Relaxed crystal structures

VCoB3 (Cmcm), relaxed in r2SCAN:
{"group": "Cmcm", "cell": {"a": 3.025, "b": 18.067, "c": 2.968}, "sites": [["Co", "4c", 0, 0.4252, 0.25], ["V", "4c", 0, 0.7037, 0.25], ["B", "4c", 0, 0.0225, 0.25], ["B", "4c", 0, 0.1156, 0.25], ["B", "4c", 0, 0.8307, 0.25]]}

CoBeB (Cmcm), relaxed in PBEsol:
{"group": "Cmcm", "cell": {"a": 2.495, "b": 12.021, "c": 3.047}, "sites": [["Co", "4c", 0, 0.4, 0.25], ["Be", "4c", 0, 0.2054, 0.25], ["B", "4c", 0, 0.0404, 0.25]]}

CoBeB3 (Pmn21), relaxed in PBEsol:
{"group": "Pmn2_1", "cell": {"a": 3.097, "b": 5.436, "c": 4.437}, "sites": [["Co", "2a", 0, 0.7441, 0], ["B", "2a", 0, 0.0846, 0.2647], ["B", "2a", 0, 0.4425, 0.7564], ["B", "2a", 0, 0.3851, 0.1615], ["Be", "2a", 0, 0.1143, 0.8243]]}

MgCoB4 (Cmmm), relaxed in r2SCAN:
{"group": "Cmmm", "cell": {"a": 7.092, "b": 9.082, "c": 3.126}, "sites": [["Mg", "4i", 0, 0.3019, 0], ["Co", "4g", 0.1808, 0, 0], ["B", "4h", 0.1237, 0.5, 0.5], ["B", "8q", 0.2226, 0.1582, 0.5], ["B", "4j", 0, 0.0927, 0.5]]}

MgNiB4 (Cmmm), relaxed in r2SCAN:
{"group": "Cmmm", "cell": {"a": 7.138, "b": 9.075, "c": 3.188}, "sites": [["Mg", "4i", 0, 0.3032, 0], ["Ni", "4g", 0.1793, 0, 0], ["B", "4h", 0.1235, 0.5, 0.5], ["B", "8q", 0.2237, 0.1573, 0.5], ["B", "4j", 0, 0.0947, 0.5]]}

Mg2CoB6 (Pmma), relaxed in PBEsol:
{"group": "Pmma", "cell": {"a": 5.95, "b": 3.194, "c": 8.169}, "sites": [["Mg", "2e", 0.25, 0, 0.8656], ["Mg", "2c", 0, 0, 0.5], ["Co", "2e", 0.25, 0, 0.217], ["B", "4j", 0.0967, 0.5, 0.0802], ["B", "4j", 0.015, 0.5, 0.2821], ["B", "2f", 0.25, 0.5, 0.4004], ["B", "2f", 0.25, 0.5, 0.6257]]}

MgCoAlB6 (Pmma), relaxed in r2SCAN:
{"group": "Pmma", "cell": {"a": 5.837, "b": 3.191, "c": 8.098}, "sites": [["Mg", "2e", 0.25, 0, 0.8671], ["Al", "2c", 0, 0, 0.5], ["Co", "2e", 0.25, 0, 0.2246], ["B", "4j", 0.0974, 0.5, 0.0826], ["B", "4j", 0.0122, 0.5, 0.2849], ["B", "2f", 0.25, 0.5, 0.4063], ["B", "2f", 0.25, 0.5, 0.6196]]}

ScCoAlB6 (Pmma), relaxed in r2SCAN:
{"group": "Pmma", "cell": {"a": 5.842, "b": 3.247, "c": 8.109}, "sites": [["Sc", "2e", 0.25, 0, 0.8652], ["Al", "2c", 0, 0, 0.5], ["Co", "2e", 0.25, 0, 0.2256], ["B", "4j", 0.0944, 0.5, 0.0833], ["B", "4j", 0.0112, 0.5, 0.2861], ["B", "2f", 0.25, 0.5, 0.4061], ["B", "2f", 0.25, 0.5, 0.6188]]}

LiMgCoB6 (Pmma), relaxed in PBEsol:
{"group": "Pmma", "cell": {"a": 5.865, "b": 3.124, "c": 8.088}, "sites": [["Mg", "2e", 0.25, 0, 0.865], ["Li", "2c", 0, 0, 0.5], ["Co", "2e", 0.25, 0, 0.2216], ["B", "4j", 0.0956, 0.5, 0.0813], ["B", "4j", 0.0133, 0.5, 0.2877], ["B", "2f", 0.25, 0.5, 0.4064], ["B", "2f", 0.25, 0.5, 0.6223]]}

MgNbCoB6 (Pmma), relaxed in PBEsol:
{"group": "Pmma", "cell": {"a": 5.954, "b": 3.202, "c": 8.219}, "sites": [["Mg", "2e", 0.25, 0, 0.8665], ["Nb", "2c", 0, 0, 0.5], ["Co", "2e", 0.25, 0, 0.2189], ["B", "4j", 0.0957, 0.5, 0.08], ["B", "4j", 0.01, 0.5, 0.2801], ["B", "2f", 0.25, 0.5, 0.4007], ["B", "2f", 0.25, 0.5, 0.6262]]}

MgTaCoB6 (Pmma), relaxed in r2SCAN:
{"group": "Pmma", "cell": {"a": 5.947, "b": 3.244, "c": 8.217}, "sites": [["Mg", "2e", 0.25, 0, 0.8689], ["Ta", "2c", 0, 0, 0.5], ["Co", "2e", 0.25, 0, 0.2195], ["B", "4j", 0.096, 0.5, 0.0802], ["B", "4j", 0.0097, 0.5, 0.2805], ["B", "2f", 0.25, 0.5, 0.4015], ["B", "2f", 0.25, 0.5, 0.6263]]}
